Relaxed structures: La2HfZrGe2

In La2HfZrGe2, every Hf atom was replaced by Sc, Ti, Nb or Ta. Each began in the structure of La2HfZrGe2, and the atoms and the lattice relaxed within its symmetry.

La2HfZrGe2 (Immm), relaxed in PBEsol (our DFT code):
{"group": "Immm", "cell": {"a": 4.151, "b": 4.255, "c": 16.448}, "sites": [["Ge", "4i", 0, 0, 0.3816], ["Hf", "2d", 0, 0.5, 0], ["La", "4i", 0, 0, 0.1792], ["Zr", "2b", 0, 0.5, 0.5]]}

La2HfZrGe2 (Immm), relaxed in BEEF-vdW (VASP):
{"group": "Immm", "cell": {"a": 4.244, "b": 4.332, "c": 16.621}, "sites": [["Ge", "4i", 0, 0, 0.3818], ["Hf", "2d", 0, 0.5, 0], ["La", "4i", 0, 0, 0.1778], ["Zr", "2b", 0, 0.5, 0.5]]}

La2HfZrGe2 (Immm), relaxed in r2SCAN+D3(BJ)-ATM+SOC (our DFT code):
{"group": "Immm", "cell": {"a": 4.225, "b": 4.313, "c": 16.429}, "sites": [["Ge", "4i", 0, 0, 0.3823], ["Hf", "2d", 0, 0.5, 0], ["La", "4i", 0, 0, 0.179], ["Zr", "2b", 0, 0.5, 0.5]]}

La2HfZrGe2 (Immm), relaxed in HSE06 (our DFT code):
{"group": "Immm", "cell": {"a": 4.285, "b": 4.338, "c": 16.433}, "sites": [["Ge", "4i", 0, 0, 0.3828], ["Hf", "2d", 0, 0.5, 0], ["La", "4i", 0, 0, 0.1779], ["Zr", "2b", 0, 0.5, 0.5]]}

La2HfZrGe2 (Immm), relaxed in optB88-vdW (SIESTA):
{"group": "Immm", "cell": {"a": 4.196, "b": 4.33, "c": 16.672}, "sites": [["Ge", "4i", 0, 0, 0.3816], ["Hf", "2d", 0, 0.5, 0], ["La", "4i", 0, 0, 0.1787], ["Zr", "2b", 0, 0.5, 0.5]]}

La2ZrScGe2 (Immm), relaxed in PBEsol (our DFT code):
{"group": "Immm", "cell": {"a": 4.256, "b": 4.296, "c": 16.139}, "sites": [["Ge", "4i", 0, 0, 0.3808], ["La", "4i", 0, 0, 0.178], ["Sc", "2b", 0, 0.5, 0.5], ["Zr", "2d", 0, 0.5, 0]]}

La2ZrTiGe2 (Immm), relaxed in PBEsol (our DFT code):
{"group": "Immm", "cell": {"a": 3.971, "b": 4.294, "c": 16.366}, "sites": [["Ge", "4i", 0, 0, 0.3848], ["La", "4i", 0, 0, 0.178], ["Ti", "2d", 0, 0.5, 0], ["Zr", "2b", 0, 0.5, 0.5]]}

La2ZrNbGe2 (Immm), relaxed in PBEsol (our DFT code):
{"group": "Immm", "cell": {"a": 3.844, "b": 4.33, "c": 16.871}, "sites": [["Ge", "4i", 0, 0, 0.3844], ["La", "4i", 0, 0, 0.1772], ["Nb", "2d", 0, 0.5, 0], ["Zr", "2b", 0, 0.5, 0.5]]}

La2ZrTaGe2 (Immm), relaxed in PBEsol (our DFT code):
{"group": "Immm", "cell": {"a": 3.857, "b": 4.33, "c": 16.83}, "sites": [["Ge", "4i", 0, 0, 0.3848], ["La", "4i", 0, 0, 0.1767], ["Ta", "2d", 0, 0.5, 0], ["Zr", "2b", 0, 0.5, 0.5]]}

La2ZrTaGe2 (Immm), relaxed in BEEF-vdW (VASP):
{"group": "Immm", "cell": {"a": 3.956, "b": 4.378, "c": 17.054}, "sites": [["Ge", "4i", 0, 0, 0.3852], ["La", "4i", 0, 0, 0.1754], ["Ta", "2d", 0, 0.5, 0], ["Zr", "2b", 0, 0.5, 0.5]]}

La2ZrTaGe2 (Immm), relaxed in r2SCAN+D3(BJ)-ATM+SOC (our DFT code):
{"group": "Immm", "cell": {"a": 3.925, "b": 4.34, "c": 16.999}, "sites": [["Ge", "4i", 0, 0, 0.3858], ["La", "4i", 0, 0, 0.175], ["Ta", "2d", 0, 0.5, 0], ["Zr", "2b", 0, 0.5, 0.5]]}

La2ZrTaGe2 (Immm), relaxed in HSE06 (our DFT code):
{"group": "Immm", "cell": {"a": 3.934, "b": 4.349, "c": 17.242}, "sites": [["Ge", "4i", 0, 0, 0.3878], ["La", "4i", 0, 0, 0.172], ["Ta", "2d", 0, 0.5, 0], ["Zr", "2b", 0, 0.5, 0.5]]}

La2ZrTaGe2 (Immm), relaxed in optB88-vdW (SIESTA):
{"group": "Immm", "cell": {"a": 3.941, "b": 4.36, "c": 17.06}, "sites": [["Ge", "4i", 0, 0, 0.3845], ["La", "4i", 0, 0, 0.1765], ["Ta", "2d", 0, 0.5, 0], ["Zr", "2b", 0, 0.5, 0.5]]}

La2ZrTaGe2 (Immm), held on the lattice of La2HfZrGe2, relaxed in r2SCAN (our DFT code):
{"group": "Immm", "cell": {"a": 4.25, "b": 4.329, "c": 16.503}, "sites": [["Ge", "4i", 0, 0, 0.3848], ["La", "4i", 0, 0, 0.174], ["Ta", "2d", 0, 0.5, 0], ["Zr", "2b", 0, 0.5, 0.5]]}

La2ZrTaGe2 (Immm), held on the lattice of La2HfZrGe2, relaxed in PBEsol (our DFT code):
{"group": "Immm", "cell": {"a": 4.152, "b": 4.254, "c": 16.446}, "sites": [["Ge", "4i", 0, 0, 0.3841], ["La", "4i", 0, 0, 0.1758], ["Ta", "2d", 0, 0.5, 0], ["Zr", "2b", 0, 0.5, 0.5]]}
